Relaxed crystal structures

Ca3CdBr8 (R-3m), relaxed in r2SCAN+rVV10:
{"group": "R-3m", "cell": {"a": 4.154, "c": 75.157}, "sites": [["Ca", "3a", 0, 0, 0], ["Ca", "6c", 0, 0, 0.4177], ["Cd", "3b", 0, 0, 0.5], ["Br", "6c", 0, 0, 0.0631], ["Br", "6c", 0, 0, 0.147], ["Br", "6c", 0, 0, 0.2278], ["Br", "6c", 0, 0, 0.3121]]}

CaBeI4 (Pmn21), relaxed in r2SCAN+rVV10:
{"group": "Pmn2_1", "cell": {"a": 8.795, "b": 7.16, "c": 6.98}, "sites": [["Ca", "2a", 0, 0.4578, 0.728], ["Be", "2a", 0, 0.842, 0.1412], ["I", "2a", 0, 0.1638, 0.0458], ["I", "2a", 0, 0.8215, 0.4799], ["I", "4b", 0.2218, 0.6912, -0.0082]]}

CaHg2Cl6 (C2/m), relaxed in r2SCAN+rVV10:
{"group": "C2/m", "cell": {"a": 6.836, "b": 4.133, "c": 17.638, "beta": 98.12}, "sites": [["Ca", "2a", 0, 0, 0], ["Hg", "4i", 0.0318, 0, 0.3327], ["Cl", "4i", 0.3673, 0, 0.0813], ["Cl", "4i", 0.738, 0, 0.2451], ["Cl", "4i", 0.3264, 0, 0.4201]]}

CaHgCl4 (P-1), relaxed in r2SCAN+rVV10:
{"group": "P-1", "cell": {"a": 7.066, "b": 3.997, "c": 5.742, "alpha": 87.82, "beta": 88.92, "gamma": 94.71}, "sites": [["Ca", "1a", 0, 0, 0], ["Hg", "1e", 0.5, 0.5, 0], ["Cl", "2i", 0.839, 0.4637, 0.255], ["Cl", "2i", 0.3369, 0.0576, 0.2497]]}

NaCaScBr6 (P312), relaxed in r2SCAN+rVV10:
{"group": "P312", "cell": {"a": 7.067, "c": 6.31}, "sites": [["Sc", "1a", 0, 0, 0], ["Ca", "1c", "1/3", "2/3", 0], ["Na", "1e", "2/3", "1/3", 0], ["Br", "6l", 0.3051, 0.3095, 0.2447]]}

CaCd2Br6 (P-31m), relaxed in r2SCAN+rVV10:
{"group": "P-31m", "cell": {"a": 7.009, "c": 6.325}, "sites": [["Ca", "1a", 0, 0, 0], ["Cd", "2c", "1/3", "2/3", 0], ["Br", "6k", 0.3442, 0, 0.2497]]}

CaMg2I3Br3 (P31m), relaxed in r2SCAN+rVV10:
{"group": "P31m", "cell": {"a": 7.128, "c": 6.598}, "sites": [["Ca", "1a", 0, 0, 0], ["Mg", "2b", "1/3", "2/3", -0.0394], ["Br", "3c", 0.3659, 0, 0.19], ["I", "3c", 0.6621, 0, 0.7047]]}

CaMg2I3Br3 (P31m), relaxed in optB88-vdW:
{"group": "P31m", "cell": {"a": 7.163, "c": 6.59}, "sites": [["Ca", "1a", 0, 0, 0], ["Mg", "2b", "1/3", "2/3", -0.037], ["Br", "3c", 0.3638, 0, 0.194], ["I", "3c", 0.6623, 0, 0.7048]]}

CaMgCdBr6 (P312), relaxed in r2SCAN+rVV10:
{"group": "P312", "cell": {"a": 6.934, "c": 6.319}, "sites": [["Ca", "1a", 0, 0, 0], ["Cd", "1c", "1/3", "2/3", 0], ["Mg", "1e", "2/3", "1/3", 0], ["Br", "6l", 0.3544, 0.3437, 0.2453]]}
